Relaxed point defects in AlVFeRu (F-43m)

Each is one defect in a periodic cell, named by the atoms that it adds and removes. Nearby atoms may have rearranged, and its site needn't be the most stable one. Unless it was free, the lattice is the bulk crystal's, which may come from another functional.

One Al vacancy (Al15Fe16Ru16V16, net moment 3 μB), relaxed in r2SCAN:
63
Lattice="-5.8267 5.8267 -5.8267 5.8267 5.8267 -5.8267 5.8267 -5.8267 -5.8267" pbc="T T T"
Ru 4.361 4.361 -13.108
V 5.827 2.913 -11.653
V 2.913 5.827 -11.653
Al 2.91 2.91 -11.646
Fe 1.41 1.41 -10.243
Ru 4.372 1.466 -10.187
Fe 7.286 1.456 -10.197
Ru 1.466 4.372 -10.187
Fe 4.371 4.371 -10.194
Fe 1.456 7.286 -10.197
V 0 0 -8.741
Al 2.91 0.008 -8.743
V 5.827 0 -8.74
Al 8.743 -0.008 -8.743
Al 0.008 2.91 -8.743
Al 5.835 2.917 -8.737
V 2.96 2.96 -8.693
V 0 5.827 -8.74
Al 2.917 5.835 -8.737
Al -0.008 8.743 -8.743
Fe 1.456 -1.456 -7.286
Ru 4.361 -1.454 -7.293
Fe 7.283 -1.459 -7.283
Fe -1.456 1.456 -7.286
Ru 1.466 1.466 -7.281
Fe 4.371 1.459 -7.283
Ru 7.293 1.454 -7.293
Ru -1.454 4.361 -7.293
Fe 1.459 4.371 -7.283
Fe -1.459 7.283 -7.283
Ru 1.454 7.293 -7.293
Ru 4.408 4.408 -7.246
Al 2.917 -2.917 -5.835
V 5.827 -2.914 -5.827
Al 0 0 -5.827
V 2.913 0 -5.827
Al 5.827 0 -5.827
Al -2.917 2.917 -5.835
V 0 2.913 -5.827
Al 2.917 2.917 -5.819
V 5.827 2.914 -5.827
V -2.914 5.827 -5.827
Al 0 5.827 -5.827
V 2.914 5.827 -5.827
Ru 4.408 -4.408 -4.408
Ru 1.466 -1.466 -4.372
Fe 4.371 -1.459 -4.371
Ru -1.466 1.466 -4.372
Fe 1.456 1.456 -4.367
Ru 4.361 1.454 -4.361
Ru -4.408 4.408 -4.408
Fe -1.459 4.371 -4.371
Ru 1.454 4.361 -4.361
Fe 4.417 4.417 -4.417
V 2.96 -2.96 -2.96
V -2.96 2.96 -2.96
V 0 0 -2.912
Al 2.91 -0.008 -2.91
Al -0.008 2.91 -2.91
V 2.867 2.867 -2.867
Fe 1.41 -1.41 -1.41
Fe -1.41 1.41 -1.41
Ru 1.419 1.419 -1.419
